Relaxed crystal structures

Sr3Sc2N4 (Pnna), relaxed in r2SCAN:
{"group": "Pnna", "cell": {"a": 6.164, "b": 10.875, "c": 9.805}, "sites": [["Sr", "4c", 0.25, 0, 0.5962], ["Sr", "8e", 0.1145, 0.3459, 0.585], ["Sc", "4c", 0.25, 0, 0.2639], ["Sc", "4d", 0.1557, 0.25, 0.25], ["N", "8e", 0.3751, 0.1461, 0.375], ["N", "8e", 0.001, 0.0961, 0.162]]}

Sr2PaN3 (C2/m), relaxed in r2SCANh:
{"group": "C2/m", "cell": {"a": 6.307, "b": 10.906, "c": 6.376, "beta": 109.43}, "sites": [["Pa", "4g", 0, 0.167, 0], ["Sr", "2b", 0, 0.5, 0], ["Sr", "2c", 0, 0, 0.5], ["Sr", "4h", 0, 0.3355, 0.5], ["N", "4i", 0.1973, 0, 0.2082], ["N", "8j", 0.2559, 0.3135, 0.2068]]}

Sr5Hf2N6 (C2/m), relaxed in r2SCAN:
{"group": "C2/m", "cell": {"a": 6.811, "b": 11.604, "c": 6.577, "beta": 75.18}, "sites": [["Sr", "2b", 0, 0.5, 0], ["Sr", "4g", 0, 0.2278, 0], ["Sr", "4h", 0, 0.3111, 0.5], ["Hf", "4i", 0.0799, 0, 0.2092], ["N", "4i", 0.1933, 0, 0.8668], ["N", "8j", 0.2224, 0.1523, 0.2569]]}

Sr5Hf2N6 (C2/m), relaxed in r2SCAN:
{"group": "C2/m", "cell": {"a": 6.989, "b": 11.468, "c": 6.432, "beta": 93.34}, "sites": [["Sr", "2d", 0, 0.5, 0.5], ["Sr", "4g", 0, 0.2591, 0], ["Sr", "4h", 0, 0.1707, 0.5], ["Hf", "4i", 0.1873, 0, 0.1201], ["N", "4i", 0.0947, 0, 0.8021], ["N", "8j", 0.2968, 0.1486, 0.2575]]}

Sr2PaN3 (Fddd), relaxed in r2SCAN:
{"group": "Fddd", "origin": 2, "cell": {"a": 7.34, "b": 10.367, "c": 21.831}, "sites": [["Pa", "16g", 0.125, 0.125, 0.7087], ["Sr", "16g", 0.125, 0.125, 0.0429], ["Sr", "16g", 0.125, 0.125, 0.8759], ["N", "16e", 0.8276, 0.125, 0.125], ["N", "32h", 0.6457, 0.3519, 0.0319]]}

Sr5Si2N6 (C2/m), relaxed in r2SCAN:
{"group": "C2/m", "cell": {"a": 6.762, "b": 10.29, "c": 6.389, "beta": 100.75}, "sites": [["Sr", "2d", 0, 0.5, 0.5], ["Sr", "4g", 0, 0.288, 0], ["Sr", "4h", 0, 0.1713, 0.5], ["Si", "4i", 0.1547, 0, 0.1383], ["N", "4i", 0.1135, 0, 0.8517], ["N", "8j", 0.2675, 0.1426, 0.2574]]}
